Relaxed structures: La3YSc4Sb4

Shear strain was applied to La3YSc4Sb4 between [001] and [100]. The strain is the decrease of the right angle between them, in hundredths of a radian. Indices refer to the conventional cell of the ordered crystal (I4mm). On the tetragonal axes of the simpler crystal in which La and Y aren't told apart, [001] is of the type <001> and [100] is of the type <110>. Only the atoms relaxed in the strained cells.

La3YSc4Sb4 (I4mm), relaxed in r2SCAN+SOC:
{"group": "I4mm", "cell": {"a": 6.309, "c": 16.876}, "sites": [["La", "2a", 0, 0, 0.5742], ["La", "4b", 0, 0.5, 0.4267], ["Sb", "2a", 0, 0, 0.3722], ["Sb", "2a", 0, 0, 0.8766], ["Sb", "4b", 0, 0.5, 0.1249], ["Sc", "8c", 0.2498, 0.2498, 0.7489], ["Y", "2a", 0, 0, 0.0782]]}

La3YSc4Sb4 (I4mm), relaxed in HISS:
{"group": "I4mm", "cell": {"a": 6.279, "c": 16.872}, "sites": [["La", "2a", 0, 0, 0.5743], ["La", "4b", 0, 0.5, 0.4262], ["Sb", "2a", 0, 0, 0.3738], ["Sb", "2a", 0, 0, 0.8779], ["Sb", "4b", 0, 0.5, 0.1236], ["Sc", "8c", 0.2499, 0.2499, 0.7491], ["Y", "2a", 0, 0, 0.0779]]}

La3YSc4Sb4 (I4mm), relaxed in HSE06:
{"group": "I4mm", "cell": {"a": 6.286, "c": 16.855}, "sites": [["La", "2a", 0, 0, 0.0744], ["La", "4b", 0, 0.5, 0.4261], ["Sb", "2a", 0, 0, 0.3779], ["Sb", "2a", 0, 0, 0.8738], ["Sb", "4b", 0, 0.5, 0.1236], ["Sc", "8c", 0.2499, 0.2499, 0.2491], ["Y", "2a", 0, 0, 0.578]]}

La3YSc4Sb4 (I4mm), +1.8% shear strain between [001] and [100], relaxed in r2SCAN:
{"group": "Cm", "cell": {"a": 17.907, "b": 6.311, "c": 6.311, "beta": 109.6}, "sites": [["La", "2a", 0.0743, 0, 0.0771], ["La", "2a", 0.4266, 0, 0.9237], ["La", "2a", 0.4267, 0.5, 0.4239], ["Sb", "2a", 0.1249, 0.5, 0.1275], ["Sb", "2a", 0.1249, 0, 0.6271], ["Sb", "2a", 0.3723, 0.5, 0.87], ["Sb", "2a", 0.3766, 0, 0.3748], ["Sc", "4b", 0.2489, 0.2491, 0.9991], ["Sc", "4b", 0.2489, 0.2504, 0.4987], ["Y", "2a", 0.0783, 0.5, 0.5803]]}

La3YSc4Sb4 (I4mm), +1.8% shear strain between [001] and [100], relaxed in PBEsol:
{"group": "Cm", "cell": {"a": 17.682, "b": 6.226, "c": 6.226, "beta": 109.58}, "sites": [["La", "2a", 0.0741, 0, 0.0776], ["La", "2a", 0.4267, 0, 0.9233], ["La", "2a", 0.4268, 0.5, 0.4232], ["Sb", "2a", 0.1246, 0.5, 0.1276], ["Sb", "2a", 0.1246, 0, 0.6274], ["Sb", "2a", 0.3726, 0.5, 0.8697], ["Sb", "2a", 0.3768, 0, 0.3747], ["Sc", "4b", 0.249, 0.2504, 0.4987], ["Sc", "4b", 0.249, 0.2491, 0.9993], ["Y", "2a", 0.0779, 0.5, 0.5805]]}

La3YSc4Sb4 (I4mm), +1.8% shear strain between [001] and [100], relaxed in HISS:
{"group": "Cm", "cell": {"a": 17.893, "b": 6.28, "c": 6.28, "beta": 109.51}, "sites": [["La", "2a", 0.0743, 0, 0.0765], ["La", "2a", 0.4261, 0, 0.9236], ["La", "2a", 0.4261, 0.5, 0.4238], ["Sb", "2a", 0.1236, 0.5, 0.1259], ["Sb", "2a", 0.1236, 0, 0.6252], ["Sb", "2a", 0.3738, 0.5, 0.8721], ["Sb", "2a", 0.3779, 0, 0.3766], ["Sc", "4b", 0.2491, 0.2494, 0.9992], ["Sc", "4b", 0.2492, 0.2504, 0.499], ["Y", "2a", 0.078, 0.5, 0.5798]]}

La3YSc4Sb4 (I4mm), +1.8% shear strain between [001] and [100], relaxed in HSE06:
{"group": "Cm", "cell": {"a": 17.88, "b": 6.287, "c": 6.287, "beta": 109.55}, "sites": [["La", "2a", 0.0745, 0, 0.0768], ["La", "2a", 0.4261, 0, 0.9235], ["La", "2a", 0.4261, 0.5, 0.4236], ["Sb", "2a", 0.1236, 0.5, 0.126], ["Sb", "2a", 0.1236, 0, 0.6253], ["Sb", "2a", 0.3738, 0.5, 0.8719], ["Sb", "2a", 0.3779, 0, 0.3765], ["Sc", "4b", 0.2491, 0.2494, 0.9992], ["Sc", "4b", 0.2491, 0.2504, 0.499], ["Y", "2a", 0.0781, 0.5, 0.58]]}

La3YSc4Sb4 (I4mm), +3.6% shear strain between [001] and [100], relaxed in r2SCAN:
{"group": "Cm", "cell": {"a": 17.802, "b": 6.311, "c": 6.312, "beta": 108.69}, "sites": [["La", "2a", 0.0742, 0, 0.0798], ["La", "2a", 0.4266, 0, 0.9208], ["La", "2a", 0.4267, 0.5, 0.4211], ["Sb", "2a", 0.1248, 0.5, 0.1302], ["Sb", "2a", 0.1249, 0, 0.6294], ["Sb", "2a", 0.3723, 0.5, 0.8677], ["Sb", "2a", 0.3767, 0, 0.373], ["Sc", "4b", 0.2488, 0.2485, 0.9991], ["Sc", "4b", 0.2489, 0.2511, 0.4987], ["Y", "2a", 0.0783, 0.5, 0.5824]]}

La3YSc4Sb4 (I4mm), +3.6% shear strain between [001] and [100], relaxed in PBEsol:
{"group": "Cm", "cell": {"a": 17.578, "b": 6.226, "c": 6.227, "beta": 108.67}, "sites": [["La", "2a", 0.074, 0, 0.0811], ["La", "2a", 0.4267, 0, 0.9197], ["La", "2a", 0.4268, 0.5, 0.4196], ["Sb", "2a", 0.1245, 0.5, 0.1306], ["Sb", "2a", 0.1246, 0, 0.6304], ["Sb", "2a", 0.3726, 0.5, 0.8667], ["Sb", "2a", 0.3768, 0, 0.3725], ["Sc", "4b", 0.2489, 0.2511, 0.4987], ["Sc", "4b", 0.249, 0.2484, 0.9994], ["Y", "2a", 0.078, 0.5, 0.5832]]}

La3YSc4Sb4 (I4mm), +3.6% shear strain between [001] and [100], relaxed in HISS:
{"group": "Cm", "cell": {"a": 17.788, "b": 6.28, "c": 6.281, "beta": 108.6}, "sites": [["La", "2a", 0.0743, 0, 0.0787], ["La", "2a", 0.4261, 0, 0.9209], ["La", "2a", 0.4261, 0.5, 0.4217], ["Sb", "2a", 0.1235, 0.5, 0.128], ["Sb", "2a", 0.1235, 0, 0.6267], ["Sb", "2a", 0.3738, 0.5, 0.8705], ["Sb", "2a", 0.378, 0, 0.3752], ["Sc", "4b", 0.2491, 0.2489, 0.9992], ["Sc", "4b", 0.2492, 0.2508, 0.4991], ["Y", "2a", 0.078, 0.5, 0.5817]]}

La3YSc4Sb4 (I4mm), +3.6% shear strain between [001] and [100], relaxed in HSE06:
{"group": "Cm", "cell": {"a": 17.776, "b": 6.287, "c": 6.288, "beta": 108.64}, "sites": [["La", "2a", 0.0744, 0, 0.0792], ["La", "2a", 0.4261, 0, 0.9207], ["La", "2a", 0.4261, 0.5, 0.4214], ["Sb", "2a", 0.1235, 0.5, 0.1283], ["Sb", "2a", 0.1235, 0, 0.627], ["Sb", "2a", 0.3739, 0.5, 0.8702], ["Sb", "2a", 0.378, 0, 0.375], ["Sc", "4b", 0.249, 0.2488, 0.9992], ["Sc", "4b", 0.2492, 0.2509, 0.499], ["Y", "2a", 0.0781, 0.5, 0.5819]]}

La3YSc4Sb4 (I4mm), +5.4% shear strain between [001] and [100], relaxed in r2SCAN:
{"group": "Cm", "cell": {"a": 17.698, "b": 6.311, "c": 6.313, "beta": 107.77}, "sites": [["La", "2a", 0.0741, 0, 0.0827], ["La", "2a", 0.4266, 0, 0.9177], ["La", "2a", 0.4268, 0.5, 0.4183], ["Sb", "2a", 0.1247, 0.5, 0.1328], ["Sb", "2a", 0.1248, 0, 0.6318], ["Sb", "2a", 0.3723, 0.5, 0.8653], ["Sb", "2a", 0.3767, 0, 0.3712], ["Sc", "4b", 0.2488, 0.2478, 0.9992], ["Sc", "4b", 0.2489, 0.2517, 0.4986], ["Y", "2a", 0.0784, 0.5, 0.5847]]}

La3YSc4Sb4 (I4mm), +5.4% shear strain between [001] and [100], relaxed in PBEsol:
{"group": "Cm", "cell": {"a": 17.475, "b": 6.226, "c": 6.228, "beta": 107.75}, "sites": [["La", "2a", 0.0739, 0, 0.0847], ["La", "2a", 0.4267, 0, 0.916], ["La", "2a", 0.427, 0.5, 0.4157], ["Sb", "2a", 0.1245, 0.5, 0.1338], ["Sb", "2a", 0.1247, 0, 0.6335], ["Sb", "2a", 0.3726, 0.5, 0.8635], ["Sb", "2a", 0.3768, 0, 0.3702], ["Sc", "4b", 0.2489, 0.2518, 0.4986], ["Sc", "4b", 0.249, 0.2478, 0.9995], ["Y", "2a", 0.078, 0.5, 0.5862]]}

La3YSc4Sb4 (I4mm), +5.4% shear strain between [001] and [100], relaxed in r2SCAN+SOC:
{"group": "Cm", "cell": {"a": 17.701, "b": 6.308, "c": 6.311, "beta": 107.76}, "sites": [["La", "2a", 0.0741, 0, 0.0827], ["La", "2a", 0.4266, 0, 0.9177], ["La", "2a", 0.4269, 0.5, 0.4183], ["Sb", "2a", 0.1247, 0.5, 0.1328], ["Sb", "2a", 0.1249, 0, 0.6318], ["Sb", "2a", 0.3723, 0.5, 0.8653], ["Sb", "2a", 0.3767, 0, 0.3712], ["Sc", "4b", 0.2488, 0.2479, 0.9992], ["Sc", "4b", 0.2489, 0.2517, 0.4986], ["Y", "2a", 0.0784, 0.5, 0.5847]]}

La3YSc4Sb4 (I4mm), +5.4% shear strain between [001] and [100], relaxed in HISS:
{"group": "Cm", "cell": {"a": 17.684, "b": 6.28, "c": 6.282, "beta": 107.68}, "sites": [["La", "2a", 0.0742, 0, 0.081], ["La", "2a", 0.426, 0, 0.9183], ["La", "2a", 0.4262, 0.5, 0.4195], ["Sb", "2a", 0.1234, 0.5, 0.1301], ["Sb", "2a", 0.1234, 0, 0.6282], ["Sb", "2a", 0.3739, 0.5, 0.869], ["Sb", "2a", 0.3782, 0, 0.3739], ["Sc", "4b", 0.249, 0.2485, 0.9992], ["Sc", "4b", 0.2492, 0.2513, 0.4991], ["Y", "2a", 0.0781, 0.5, 0.5836]]}

La3YSc4Sb4 (I4mm), +5.4% shear strain between [001] and [100], relaxed in HSE06:
{"group": "Cm", "cell": {"a": 17.672, "b": 6.287, "c": 6.289, "beta": 107.72}, "sites": [["La", "2a", 0.0744, 0, 0.0815], ["La", "2a", 0.426, 0, 0.918], ["La", "2a", 0.4261, 0.5, 0.419], ["Sb", "2a", 0.1234, 0.5, 0.1305], ["Sb", "2a", 0.1234, 0, 0.6287], ["Sb", "2a", 0.374, 0.5, 0.8685], ["Sb", "2a", 0.3782, 0, 0.3736], ["Sc", "4b", 0.249, 0.2483, 0.9991], ["Sc", "4b", 0.2492, 0.2514, 0.499], ["Y", "2a", 0.0782, 0.5, 0.5839]]}
